Relaxed structures from a DFT study of Zn(acac)2 adsorbed on bare Cu(111)

They can include metastable forms and reference structures, such as a clean host or a free molecule. Learned potentials proposed many of the starting structures, and made any amorphous part.

A slab (C10Cu108H14O4Zn), relaxed in r2SCAN+rVV10 with the first 54 atoms held:
137
Lattice="13.0813 0 0 -6.5407 11.3288 0 0 0 30" pbc="T T F"
Cu 2.907 0 5
Cu 7.267 0 5
Cu 11.628 0 5
Cu 0.727 1.259 5
Cu 5.087 1.259 5
Cu 9.448 1.259 5
Cu -1.454 2.518 5
Cu 2.907 2.518 5
Cu 7.267 2.518 5
Cu 0.727 3.776 5
Cu 5.087 3.776 5
Cu 9.448 3.776 5
Cu -1.454 5.035 5
Cu 2.907 5.035 5
Cu 7.267 5.035 5
Cu -3.634 6.294 5
Cu 0.727 6.294 5
Cu 5.087 6.294 5
Cu -1.454 7.553 5
Cu 2.907 7.553 5
Cu 7.267 7.553 5
Cu -3.634 8.811 5
Cu 0.727 8.811 5
Cu 5.087 8.811 5
Cu -5.814 10.07 5
Cu -1.454 10.07 5
Cu 2.907 10.07 5
Cu 1.454 0 7.056
Cu 5.814 0 7.056
Cu 10.174 0 7.056
Cu -0.727 1.259 7.056
Cu 3.634 1.259 7.056
Cu 7.994 1.259 7.056
Cu 1.454 2.518 7.056
Cu 5.814 2.518 7.056
Cu 10.174 2.518 7.056
Cu -0.727 3.776 7.056
Cu 3.634 3.776 7.056
Cu 7.994 3.776 7.056
Cu -2.907 5.035 7.056
Cu 1.454 5.035 7.056
Cu 5.814 5.035 7.056
Cu -0.727 6.294 7.056
Cu 3.634 6.294 7.056
Cu 7.994 6.294 7.056
Cu -2.907 7.553 7.056
Cu 1.454 7.553 7.056
Cu 5.814 7.553 7.056
Cu -5.087 8.811 7.056
Cu -0.727 8.811 7.056
Cu 3.634 8.811 7.056
Cu -2.907 10.07 7.056
Cu 1.454 10.07 7.056
Cu 5.814 10.07 7.056
Cu 2.153 1.244 9.133
Cu 10.898 1.24 9.07
Cu 6.545 1.264 9.13
Cu 0.004 2.488 9.123
Cu 4.355 2.501 9.091
Cu 8.693 2.512 9.135
Cu 6.54 3.744 9.13
Cu 2.18 3.763 9.09
Cu 10.892 3.768 9.086
Cu -0.01 5.021 9.089
Cu 4.358 5.022 9.091
Cu 8.72 5.013 9.11
Cu -2.188 6.284 9.096
Cu 2.173 6.279 9.097
Cu 6.53 6.281 9.087
Cu -0.01 7.537 9.094
Cu 4.349 7.538 9.093
Cu 8.711 7.54 9.093
Cu -2.19 8.795 9.096
Cu 2.172 8.795 9.096
Cu 6.529 8.8 9.088
Cu -4.367 10.058 9.091
Cu -0.014 10.053 9.087
Cu 4.357 10.064 9.107
Cu -2.186 11.315 9.088
Cu 2.173 11.314 9.087
Cu -0.005 0.008 9.151
Cu 5.054 1.23 11.122
Cu 9.451 1.218 11.09
Cu 2.912 2.512 11.126
Cu 11.601 2.502 11.086
Cu 0.728 3.776 11.097
Cu 5.06 3.765 11.127
Cu -1.451 5.029 11.129
Cu 2.9 5.025 11.135
Cu 7.253 5.031 11.105
Cu 0.719 6.282 11.133
Cu 5.075 6.277 11.134
Cu 9.442 6.285 11.128
Cu -1.463 7.535 11.141
Cu 2.898 7.53 11.14
Cu 7.256 7.531 11.128
Cu -3.641 8.785 11.137
Cu 0.712 8.782 11.132
Cu 5.076 8.784 11.126
Cu -1.465 10.043 11.133
Cu 2.884 10.029 11.135
Cu 7.266 10.03 11.106
Cu -3.632 11.29 11.126
Cu 0.711 11.286 11.097
Cu 9.463 3.763 11.174
Cu 5.048 11.311 11.166
Cu 0.735 1.246 11.343
Cu 7.24 2.487 11.334
Zn 10.538 1.85 13.298
C 0.674 1.244 13.613
C 7.313 2.485 13.608
H 1.734 1.065 13.768
H 6.254 2.668 13.767
O 9.429 3.55 13.832
C 12.901 0.12 13.885
O 11.646 0.173 13.878
C 8.173 3.607 13.86
H 6.539 5.03 13.862
H -5.082 10.033 13.867
H 5.729 0.397 13.982
O 8.957 0.81 14.032
C 7.754 1.166 13.961
C 0.228 2.563 13.962
O -0.975 2.916 14.028
H 2.252 3.338 13.985
H 0.96 4.571 14.029
H 8.177 5.744 13.972
H 6.366 9.313 14.002
H 0.477 10.489 14.024
C 7.544 4.908 14.27
C 7 10.152 14.29
C 6.721 0.153 14.365
C 1.259 3.579 14.368
H 7.47 4.911 15.363
H 7.09 10.15 15.382
H 6.68 0.129 15.459
H 1.3 3.6 15.462

A slab (C10Cu108H14O4Zn), relaxed in r2SCAN+rVV10 with the first 54 atoms held:
137
Lattice="13.0813 0 0 -6.5407 11.3288 0 0 0 30" pbc="T T F"
Cu 2.907 0 5
Cu 7.267 0 5
Cu 11.628 0 5
Cu 0.727 1.259 5
Cu 5.087 1.259 5
Cu 9.448 1.259 5
Cu -1.454 2.518 5
Cu 2.907 2.518 5
Cu 7.267 2.518 5
Cu 0.727 3.776 5
Cu 5.087 3.776 5
Cu 9.448 3.776 5
Cu -1.454 5.035 5
Cu 2.907 5.035 5
Cu 7.267 5.035 5
Cu -3.634 6.294 5
Cu 0.727 6.294 5
Cu 5.087 6.294 5
Cu -1.454 7.553 5
Cu 2.907 7.553 5
Cu 7.267 7.553 5
Cu -3.634 8.811 5
Cu 0.727 8.811 5
Cu 5.087 8.811 5
Cu -5.814 10.07 5
Cu -1.454 10.07 5
Cu 2.907 10.07 5
Cu 1.454 0 7.056
Cu 5.814 0 7.056
Cu 10.174 0 7.056
Cu -0.727 1.259 7.056
Cu 3.634 1.259 7.056
Cu 7.994 1.259 7.056
Cu 1.454 2.518 7.056
Cu 5.814 2.518 7.056
Cu 10.174 2.518 7.056
Cu -0.727 3.776 7.056
Cu 3.634 3.776 7.056
Cu 7.994 3.776 7.056
Cu -2.907 5.035 7.056
Cu 1.454 5.035 7.056
Cu 5.814 5.035 7.056
Cu -0.727 6.294 7.056
Cu 3.634 6.294 7.056
Cu 7.994 6.294 7.056
Cu -2.907 7.553 7.056
Cu 1.454 7.553 7.056
Cu 5.814 7.553 7.056
Cu -5.087 8.811 7.056
Cu -0.727 8.811 7.056
Cu 3.634 8.811 7.056
Cu -2.907 10.07 7.056
Cu 1.454 10.07 7.056
Cu 5.814 10.07 7.056
Cu 2.172 1.246 9.095
Cu 10.901 1.248 9.087
Cu 6.538 1.266 9.134
Cu -0.003 2.503 9.095
Cu 4.358 2.493 9.108
Cu 8.694 2.503 9.13
Cu 6.548 3.746 9.132
Cu 2.175 3.765 9.093
Cu 10.893 3.76 9.087
Cu -0.01 5.02 9.091
Cu 4.357 5.024 9.087
Cu 8.717 5.018 9.089
Cu -2.176 6.297 9.135
Cu 2.174 6.284 9.088
Cu 6.532 6.276 9.092
Cu -0.027 7.548 9.149
Cu 4.357 7.542 9.092
Cu 8.712 7.531 9.09
Cu -2.179 8.78 9.124
Cu 2.167 8.798 9.105
Cu 6.535 8.796 9.098
Cu -0.006 10.05 9.068
Cu -4.364 10.057 9.09
Cu 4.356 10.056 9.096
Cu -2.19 11.319 9.084
Cu 2.175 11.313 9.086
Cu 6.537 11.315 9.095
Cu 0.716 1.238 11.141
Cu 9.463 1.229 11.096
Cu 2.887 2.496 11.126
Cu 11.626 2.493 11.13
Cu 0.722 3.747 11.134
Cu 5.067 3.765 11.106
Cu 9.458 3.771 11.123
Cu -1.454 4.993 11.123
Cu 2.901 5.013 11.127
Cu 7.26 5.033 11.126
Cu 0.732 6.254 11.104
Cu 5.077 6.276 11.133
Cu 9.42 6.267 11.126
Cu 2.905 7.529 11.122
Cu 7.249 7.534 11.136
Cu -3.666 8.79 11.098
Cu 5.08 8.787 11.14
Cu 2.924 10.048 11.136
Cu 7.251 10.049 11.136
Cu -1.457 10.067 11.088
Cu -3.661 11.304 11.127
Cu 0.729 11.286 11.087
Cu 5.089 11.306 11.133
Cu 5.061 1.22 11.166
Cu 0.732 8.818 11.162
Cu 7.279 2.504 11.337
Cu -1.474 7.519 11.344
Zn -0.336 10.643 13.293
C 7.282 2.418 13.604
C -1.425 7.557 13.606
H 7.654 3.425 13.766
H -1.799 6.55 13.762
O 5.299 1.123 13.851
C 5.881 2.236 13.866
H 5.474 4.364 13.859
H 0.378 5.604 13.851
C -0.024 7.733 13.88
O 0.559 8.845 13.883
O 7.906 0.155 14.026
H 10.307 1.01 14.017
C 8.202 1.373 13.959
H 9.879 2.745 13.995
H 4.033 3.309 13.977
H 1.821 6.655 13.987
H -4.026 7.24 13.989
C -2.342 8.602 13.966
O -2.045 9.82 14.034
H -4.445 8.976 14.053
C 5.074 3.436 14.273
C 0.778 6.526 14.277
C 9.596 1.759 14.367
C -3.734 8.216 14.379
H 5.11 3.508 15.365
H 0.737 6.441 15.369
H 9.636 1.77 15.461
H -3.764 8.18 15.473

A slab (C10Cu108H14O4Zn), relaxed in r2SCAN+rVV10 with the first 54 atoms held:
137
Lattice="13.0813 0 0 -6.5407 11.3288 0 0 0 30" pbc="T T F"
Cu 2.907 0 5
Cu 7.267 0 5
Cu 11.628 0 5
Cu 0.727 1.259 5
Cu 5.087 1.259 5
Cu 9.448 1.259 5
Cu -1.454 2.518 5
Cu 2.907 2.518 5
Cu 7.267 2.518 5
Cu 0.727 3.776 5
Cu 5.087 3.776 5
Cu 9.448 3.776 5
Cu -1.454 5.035 5
Cu 2.907 5.035 5
Cu 7.267 5.035 5
Cu -3.634 6.294 5
Cu 0.727 6.294 5
Cu 5.087 6.294 5
Cu -1.454 7.553 5
Cu 2.907 7.553 5
Cu 7.267 7.553 5
Cu -3.634 8.811 5
Cu 0.727 8.811 5
Cu 5.087 8.811 5
Cu -5.814 10.07 5
Cu -1.454 10.07 5
Cu 2.907 10.07 5
Cu 1.454 0 7.056
Cu 5.814 0 7.056
Cu 10.174 0 7.056
Cu -0.727 1.259 7.056
Cu 3.634 1.259 7.056
Cu 7.994 1.259 7.056
Cu 1.454 2.518 7.056
Cu 5.814 2.518 7.056
Cu 10.174 2.518 7.056
Cu -0.727 3.776 7.056
Cu 3.634 3.776 7.056
Cu 7.994 3.776 7.056
Cu -2.907 5.035 7.056
Cu 1.454 5.035 7.056
Cu 5.814 5.035 7.056
Cu -0.727 6.294 7.056
Cu 3.634 6.294 7.056
Cu 7.994 6.294 7.056
Cu -2.907 7.553 7.056
Cu 1.454 7.553 7.056
Cu 5.814 7.553 7.056
Cu -5.087 8.811 7.056
Cu -0.727 8.811 7.056
Cu 3.634 8.811 7.056
Cu -2.907 10.07 7.056
Cu 1.454 10.07 7.056
Cu 5.814 10.07 7.056
Cu 6.539 1.248 9.088
Cu 10.891 1.246 9.094
Cu 2.177 1.266 9.134
Cu -0.003 2.493 9.108
Cu 4.331 2.504 9.131
Cu 8.716 2.503 9.095
Cu 2.186 3.747 9.13
Cu 6.531 3.761 9.088
Cu 10.894 3.766 9.092
Cu -0.005 5.024 9.086
Cu 4.356 5.019 9.09
Cu 8.71 5.021 9.091
Cu -2.187 6.285 9.088
Cu 2.171 6.277 9.091
Cu 6.545 6.297 9.135
Cu -0.004 7.542 9.092
Cu 4.351 7.532 9.09
Cu 8.694 7.548 9.149
Cu -2.194 8.799 9.105
Cu 2.174 8.797 9.098
Cu 6.542 8.78 9.124
Cu -4.367 10.051 9.068
Cu -0.005 10.056 9.096
Cu 4.356 10.057 9.09
Cu -2.186 11.314 9.087
Cu 2.175 11.316 9.096
Cu 6.529 11.319 9.083
Cu 5.099 1.231 11.099
Cu 9.435 1.239 11.141
Cu 7.263 2.494 11.131
Cu 11.605 2.497 11.124
Cu 9.441 3.748 11.134
Cu 0.703 3.767 11.103
Cu 5.095 3.771 11.124
Cu -1.462 5.014 11.126
Cu 2.898 5.035 11.125
Cu 7.266 4.994 11.124
Cu 0.715 6.277 11.132
Cu 5.06 6.268 11.126
Cu 9.452 6.255 11.104
Cu -1.456 7.53 11.122
Cu 2.887 7.535 11.136
Cu 0.719 8.788 11.14
Cu 5.055 8.791 11.099
Cu -1.438 10.05 11.136
Cu 2.889 10.05 11.136
Cu 7.262 10.068 11.086
Cu -3.633 11.29 11.089
Cu 0.727 11.308 11.134
Cu 5.058 11.304 11.126
Cu 0.697 1.219 11.165
Cu -3.628 8.82 11.16
Cu 2.91 2.508 11.338
Cu 7.248 7.52 11.345
Zn -4.721 10.667 13.292
C 2.851 2.456 13.604
C 7.319 7.564 13.608
O 0.886 1.133 13.846
H 3.207 3.469 13.764
H 1.009 4.376 13.846
H 6.96 6.551 13.765
C 1.451 2.255 13.861
H 9.154 5.639 13.851
C -4.365 7.761 13.878
O -3.799 8.882 13.878
O 3.505 0.203 14.034
H 5.893 1.087 14.045
C 3.784 1.425 13.965
H 5.444 2.816 13.989
H -0.415 3.297 13.97
H -2.502 6.715 13.985
H 4.724 7.206 13.993
C 6.386 8.595 13.967
O 6.665 9.817 14.034
H 4.277 8.936 14.052
C 0.625 3.443 14.264
C -3.542 6.569 14.276
C 5.17 1.834 14.376
C 5 8.188 14.381
H 0.661 3.521 15.356
H -3.581 6.484 15.367
H 5.203 1.866 15.47
H 4.97 8.154 15.475

A slab (C10Cu108H14O4Zn), relaxed in r2SCAN+rVV10 with the first 54 atoms held:
137
Lattice="13.0813 0 0 -6.5407 11.3288 0 0 0 30" pbc="T T F"
Cu 2.907 0 5
Cu 7.267 0 5
Cu 11.628 0 5
Cu 0.727 1.259 5
Cu 5.087 1.259 5
Cu 9.448 1.259 5
Cu -1.454 2.518 5
Cu 2.907 2.518 5
Cu 7.267 2.518 5
Cu 0.727 3.776 5
Cu 5.087 3.776 5
Cu 9.448 3.776 5
Cu -1.454 5.035 5
Cu 2.907 5.035 5
Cu 7.267 5.035 5
Cu -3.634 6.294 5
Cu 0.727 6.294 5
Cu 5.087 6.294 5
Cu -1.454 7.553 5
Cu 2.907 7.553 5
Cu 7.267 7.553 5
Cu -3.634 8.811 5
Cu 0.727 8.811 5
Cu 5.087 8.811 5
Cu -5.814 10.07 5
Cu -1.454 10.07 5
Cu 2.907 10.07 5
Cu 1.454 0 7.056
Cu 5.814 0 7.056
Cu 10.174 0 7.056
Cu -0.727 1.259 7.056
Cu 3.634 1.259 7.056
Cu 7.994 1.259 7.056
Cu 1.454 2.518 7.056
Cu 5.814 2.518 7.056
Cu 10.174 2.518 7.056
Cu -0.727 3.776 7.056
Cu 3.634 3.776 7.056
Cu 7.994 3.776 7.056
Cu -2.907 5.035 7.056
Cu 1.454 5.035 7.056
Cu 5.814 5.035 7.056
Cu -0.727 6.294 7.056
Cu 3.634 6.294 7.056
Cu 7.994 6.294 7.056
Cu -2.907 7.553 7.056
Cu 1.454 7.553 7.056
Cu 5.814 7.553 7.056
Cu -5.087 8.811 7.056
Cu -0.727 8.811 7.056
Cu 3.634 8.811 7.056
Cu -2.907 10.07 7.056
Cu 1.454 10.07 7.056
Cu 5.814 10.07 7.056
Cu 2.178 1.249 9.094
Cu 6.537 1.246 9.103
Cu 10.905 1.266 9.113
Cu -0.022 2.509 9.146
Cu 4.359 2.507 9.097
Cu 8.713 2.503 9.092
Cu 2.16 3.761 9.12
Cu 6.534 3.767 9.098
Cu 10.905 3.753 9.147
Cu -0.01 5.017 9.111
Cu 4.359 5.021 9.093
Cu 8.714 5.027 9.094
Cu -2.183 6.269 9.12
Cu 2.178 6.276 9.092
Cu 6.536 6.283 9.099
Cu -0.014 7.54 9.09
Cu 4.353 7.541 9.105
Cu 8.713 7.545 9.097
Cu -2.191 8.803 9.093
Cu 2.171 8.794 9.095
Cu 6.532 8.801 9.103
Cu 4.352 10.048 9.064
Cu -4.364 10.059 9.098
Cu -0.007 10.058 9.103
Cu -2.186 11.319 9.099
Cu 2.165 11.311 9.066
Cu 6.534 11.314 9.09
Cu 0.742 1.204 11.116
Cu 5.078 1.241 11.14
Cu 9.402 1.219 11.102
Cu 2.916 2.491 11.14
Cu 7.244 2.5 11.136
Cu 5.08 3.76 11.142
Cu 9.393 3.761 11.117
Cu 2.924 5.029 11.136
Cu 7.247 5.024 11.144
Cu 0.74 6.318 11.103
Cu 5.082 6.277 11.14
Cu 9.421 6.287 11.141
Cu 2.902 7.539 11.145
Cu 7.257 7.535 11.14
Cu -1.467 7.563 11.136
Cu -3.644 8.796 11.142
Cu 0.715 8.8 11.136
Cu 5.079 8.789 11.147
Cu 2.894 10.047 11.096
Cu 7.267 10.041 11.136
Cu -1.466 10.056 11.14
Cu -3.632 11.305 11.144
Cu 0.71 11.308 11.15
Cu 5.08 11.27 11.092
Cu 0.783 3.765 11.172
Cu -1.491 5.078 11.173
Cu 11.576 2.427 11.283
O -0.668 3.871 12.71
Zn 3.622 11.237 13.166
O 11.094 1.623 13.665
H 1.223 5.335 13.863
H -0.286 6.23 13.855
H 4.911 7.114 13.894
H -0.445 9.778 13.907
C -0.518 4.12 13.976
O 4.488 9.763 14.175
O 1.938 11.064 14.196
C 0.224 5.374 14.313
C 3.783 8.773 14.559
C 1.555 9.908 14.574
C 2.386 8.783 14.708
C 11.379 2.089 14.811
C 4.543 7.513 14.848
C 0.091 9.776 14.866
C -0.997 3.298 14.983
H 1.919 7.863 15.034
H 3.936 6.752 15.336
H 0.312 5.53 15.386
H -0.155 8.86 15.401
H -0.256 10.648 15.421
H 5.422 7.744 15.451
H 11.396 0.316 15.971
H 9.862 1.161 15.966
C 10.944 1.311 16.013
H -0.806 3.612 16
H 11.21 1.798 16.948

A slab (C10Cu108H14O4Zn), relaxed in rev-vdW-DF2 with the first 54 atoms held:
137
Lattice="13.2553 0 0 -6.6277 11.4794 0 0 0 30.399" pbc="T T F"
Cu 2.946 0 5.066
Cu 7.364 0 5.066
Cu 11.783 0 5.066
Cu 0.737 1.276 5.066
Cu 5.155 1.276 5.066
Cu 9.574 1.276 5.066
Cu -1.473 2.551 5.066
Cu 2.946 2.551 5.066
Cu 7.364 2.551 5.066
Cu 0.737 3.826 5.066
Cu 5.155 3.826 5.066
Cu 9.574 3.826 5.066
Cu -1.473 5.102 5.066
Cu 2.946 5.102 5.066
Cu 7.364 5.102 5.066
Cu -3.682 6.378 5.066
Cu 0.737 6.378 5.066
Cu 5.155 6.378 5.066
Cu -1.473 7.654 5.066
Cu 2.946 7.654 5.066
Cu 7.364 7.654 5.066
Cu -3.682 8.928 5.066
Cu 0.737 8.928 5.066
Cu 5.155 8.928 5.066
Cu -5.891 10.204 5.066
Cu -1.473 10.204 5.066
Cu 2.946 10.204 5.066
Cu 1.473 0 7.15
Cu 5.891 0 7.15
Cu 10.309 0 7.15
Cu -0.737 1.276 7.15
Cu 3.682 1.276 7.15
Cu 8.1 1.276 7.15
Cu 1.473 2.551 7.15
Cu 5.891 2.551 7.15
Cu 10.309 2.551 7.15
Cu -0.737 3.826 7.15
Cu 3.682 3.826 7.15
Cu 8.1 3.826 7.15
Cu -2.946 5.102 7.15
Cu 1.473 5.102 7.15
Cu 5.891 5.102 7.15
Cu -0.737 6.378 7.15
Cu 3.682 6.378 7.15
Cu 8.1 6.378 7.15
Cu -2.946 7.654 7.15
Cu 1.473 7.654 7.15
Cu 5.891 7.654 7.15
Cu -5.155 8.928 7.15
Cu -0.737 8.928 7.15
Cu 3.682 8.928 7.15
Cu -2.946 10.204 7.15
Cu 1.473 10.204 7.15
Cu 5.891 10.204 7.15
Cu 11.039 1.254 9.188
Cu -0.001 2.514 9.247
Cu 4.41 2.53 9.21
Cu 2.206 3.808 9.209
Cu 11.037 3.812 9.203
Cu -0.012 5.083 9.209
Cu 4.413 5.083 9.211
Cu 8.832 5.076 9.223
Cu -2.22 6.362 9.216
Cu 2.2 6.358 9.217
Cu 6.615 6.36 9.206
Cu -0.012 7.633 9.215
Cu 4.405 7.633 9.214
Cu 8.825 7.636 9.213
Cu -2.221 8.908 9.216
Cu 2.198 8.908 9.216
Cu 6.613 8.912 9.206
Cu -4.427 10.188 9.21
Cu -0.017 10.182 9.205
Cu 4.411 10.191 9.221
Cu -2.217 11.463 9.207
Cu 2.201 11.461 9.208
Cu 13.25 0.004 9.265
Cu 2.177 1.256 9.255
Cu 6.629 1.279 9.252
Cu 8.806 2.538 9.252
Cu 6.625 3.788 9.25
Cu 9.575 1.232 11.246
Cu 11.747 2.526 11.245
Cu 0.732 3.814 11.242
Cu 7.357 10.158 11.249
Cu 0.718 11.432 11.242
Cu 5.12 1.241 11.272
Cu 2.944 2.535 11.275
Cu 5.127 3.806 11.278
Cu 9.582 3.807 11.3
Cu -1.476 5.086 11.279
Cu 2.934 5.082 11.284
Cu 7.348 5.088 11.251
Cu 0.724 6.356 11.284
Cu 5.14 6.351 11.285
Cu 9.562 6.358 11.278
Cu -1.488 7.627 11.292
Cu 2.933 7.622 11.29
Cu 7.348 7.623 11.279
Cu -3.694 8.896 11.288
Cu 0.718 8.893 11.282
Cu 5.14 8.894 11.275
Cu -1.488 10.171 11.281
Cu 2.92 10.158 11.285
Cu -3.686 11.435 11.276
Cu 5.112 11.453 11.295
Cu 0.734 1.249 11.513
Cu 7.341 2.516 11.505
Zn 10.674 1.86 13.499
C 0.651 1.224 13.813
C 7.437 2.511 13.811
H 1.716 1.027 13.965
H 6.372 2.711 13.966
C 13.037 0.111 14.105
O 11.776 0.174 14.112
C 8.309 3.623 14.094
O 9.571 3.558 14.089
H 6.68 5.068 14.091
H -5.215 10.148 14.088
H 5.812 0.434 14.181
O 9.059 0.794 14.211
C 7.857 1.178 14.159
C 0.229 2.557 14.162
O -0.974 2.939 14.214
H 2.273 3.303 14.184
H 8.335 5.77 14.228
H 6.388 9.444 14.244
H 0.992 4.563 14.283
H 0.464 10.651 14.276
C 7.687 4.931 14.514
C 7.038 10.284 14.522
C 6.803 0.186 14.584
C 1.281 3.549 14.589
H 7.597 4.928 15.614
H 7.139 10.288 15.621
H 6.745 0.198 15.686
H 1.34 3.534 15.691

A slab (C10Cu108H14O4Zn), relaxed in vdW-DF2 with the first 54 atoms held:
137
Lattice="13.7917 0 0 -6.8958 11.9439 0 0 0 31.629" pbc="T T F"
Cu 3.065 0 5.271
Cu 7.662 0 5.271
Cu 12.259 0 5.271
Cu 0.766 1.327 5.271
Cu 5.363 1.327 5.271
Cu 9.961 1.327 5.271
Cu -1.533 2.655 5.271
Cu 3.065 2.655 5.271
Cu 7.662 2.655 5.271
Cu 0.767 3.981 5.271
Cu 5.363 3.981 5.271
Cu 9.961 3.981 5.271
Cu -1.533 5.308 5.271
Cu 3.065 5.308 5.271
Cu 7.662 5.308 5.271
Cu -3.831 6.636 5.271
Cu 0.766 6.636 5.271
Cu 5.363 6.636 5.271
Cu -1.533 7.963 5.271
Cu 3.065 7.963 5.271
Cu 7.662 7.963 5.271
Cu -3.831 9.289 5.271
Cu 0.767 9.289 5.271
Cu 5.363 9.289 5.271
Cu -6.13 10.617 5.271
Cu -1.533 10.617 5.271
Cu 3.065 10.617 5.271
Cu 1.533 0 7.439
Cu 6.13 0 7.439
Cu 10.726 0 7.439
Cu -0.766 1.327 7.439
Cu 3.831 1.327 7.439
Cu 8.428 1.327 7.439
Cu 1.533 2.655 7.439
Cu 6.13 2.655 7.439
Cu 10.726 2.655 7.439
Cu -0.766 3.981 7.439
Cu 3.831 3.981 7.439
Cu 8.428 3.981 7.439
Cu -3.065 5.308 7.439
Cu 1.533 5.308 7.439
Cu 6.13 5.308 7.439
Cu -0.767 6.636 7.439
Cu 3.831 6.636 7.439
Cu 8.428 6.636 7.439
Cu -3.065 7.963 7.439
Cu 1.533 7.963 7.439
Cu 6.13 7.963 7.439
Cu -5.363 9.289 7.439
Cu -0.767 9.289 7.439
Cu 3.831 9.289 7.439
Cu -3.065 10.617 7.439
Cu 1.533 10.617 7.439
Cu 6.13 10.617 7.439
Cu 2.284 1.299 9.587
Cu 6.88 1.299 9.586
Cu 11.479 1.296 9.59
Cu -0.02 2.624 9.592
Cu 4.583 2.625 9.588
Cu 9.178 2.629 9.602
Cu 2.287 3.953 9.583
Cu 6.878 3.951 9.586
Cu 11.475 3.954 9.598
Cu -0.018 5.282 9.585
Cu 4.582 5.28 9.588
Cu 9.184 5.273 9.597
Cu -2.314 6.608 9.59
Cu 2.282 6.607 9.589
Cu 6.877 6.611 9.579
Cu -0.016 7.934 9.588
Cu 4.578 7.934 9.587
Cu 9.178 7.936 9.586
Cu -2.314 9.259 9.589
Cu 2.283 9.261 9.59
Cu 6.877 9.262 9.58
Cu -4.608 10.59 9.582
Cu -0.018 10.583 9.582
Cu 4.582 10.594 9.601
Cu -2.312 11.915 9.587
Cu 2.287 11.918 9.59
Cu 6.875 11.92 9.6
Cu 0.765 1.289 11.748
Cu 3.048 2.615 11.75
Cu 7.615 2.609 11.745
Cu 0.747 3.945 11.718
Cu -1.549 5.274 11.749
Cu 3.042 5.267 11.749
Cu 7.628 5.274 11.715
Cu 0.745 6.596 11.749
Cu 9.937 6.6 11.741
Cu 7.637 7.92 11.741
Cu 0.74 9.245 11.749
Cu 5.341 9.241 11.741
Cu -1.557 10.573 11.749
Cu 7.647 10.565 11.716
Cu -3.85 11.898 11.75
Cu 0.737 11.896 11.719
Cu 5.332 1.282 11.752
Cu 9.947 1.285 11.755
Cu 12.224 2.606 11.755
Cu 5.334 3.941 11.753
Cu 9.939 3.943 11.785
Cu 5.337 6.594 11.751
Cu -1.555 7.922 11.754
Cu 3.04 7.918 11.753
Cu -3.853 9.247 11.751
Cu 3.033 10.566 11.752
Cu 5.337 11.899 11.781
Zn 11.109 1.975 14.443
H 8.311 5.693 14.505
H 7.008 10.202 14.511
O 12.313 0.299 14.685
O 9.901 3.651 14.666
H 1.116 4.601 14.672
H 0.4 11.304 14.671
O 9.522 0.774 14.922
O -1.099 3.178 14.928
C 13.543 0.305 15.071
C 8.674 3.647 15.066
C 8.33 1.157 15.221
C 0.095 2.796 15.22
C 0.54 1.457 15.28
C 7.887 2.497 15.285
C 8.071 5.017 15.33
C 7.256 10.88 15.332
C 7.353 0.034 15.532
C 1.073 3.919 15.527
H 6.99 4.978 15.468
H -5.454 10.923 15.457
H 1.57 1.297 15.568
H 6.86 2.658 15.583
H 2.077 3.552 15.742
H 6.354 0.401 15.766
H 8.53 5.435 16.231
H 6.808 10.465 16.24
H 0.705 4.496 16.379
H 0.838 11.391 16.373

The free adsorbate (C10H14O4Zn), relaxed in rev-vdW-DF2:
29
C10H14O4Zn
Zn 0.001 -0.001 -0.004
C 2.079 -2.579 2.611
C 1.812 -1.506 1.587
O 0.576 -1.336 1.294
C 2.896 -0.79 1.044
C 2.832 0.238 0.085
C 4.108 0.891 -0.378
O 1.764 0.695 -0.458
H 3.145 -2.695 2.835
H 1.535 -2.339 3.536
H 1.677 -3.535 2.244
H 3.887 -1.06 1.404
H 4.998 0.474 0.106
H 4.055 1.971 -0.175
H 4.198 0.775 -1.469
C -3.285 2.547 0.712
C -2.417 1.489 0.08
O -1.28 1.316 0.646
C -2.896 0.79 -1.044
C -2.225 -0.222 -1.756
C -2.903 -0.859 -2.942
O -1.056 -0.678 -1.495
H -4.247 2.666 0.202
H -3.46 2.288 1.767
H -2.747 3.506 0.705
H -3.888 1.061 -1.4
H -2.272 -0.725 -3.833
H -3.898 -0.443 -3.135
H -2.987 -1.942 -2.77

The free adsorbate (C10H14O4Zn), relaxed in vdW-DF2:
29
C10H14O4Zn
Zn 0 0 0.001
C 2.129 -2.613 2.63
C 1.855 -1.526 1.605
O 0.608 -1.359 1.32
C 2.937 -0.803 1.058
C 2.877 0.233 0.101
C 4.165 0.895 -0.361
O 1.807 0.7 -0.447
H 3.19 -2.727 2.846
H 1.595 -2.379 3.553
H 1.732 -3.562 2.261
H 3.922 -1.072 1.412
H 5.047 0.474 0.119
H 4.114 1.965 -0.148
H 4.255 0.786 -1.444
C -3.337 2.581 0.695
C -2.462 1.509 0.066
O -1.322 1.34 0.645
C -2.936 0.803 -1.059
C -2.27 -0.217 -1.772
C -2.958 -0.863 -2.964
O -1.095 -0.682 -1.514
H -4.29 2.698 0.182
H -3.518 2.327 1.742
H -2.801 3.533 0.683
H -3.92 1.073 -1.415
H -2.333 -0.735 -3.851
H -3.945 -0.445 -3.155
H -3.048 -1.937 -2.787
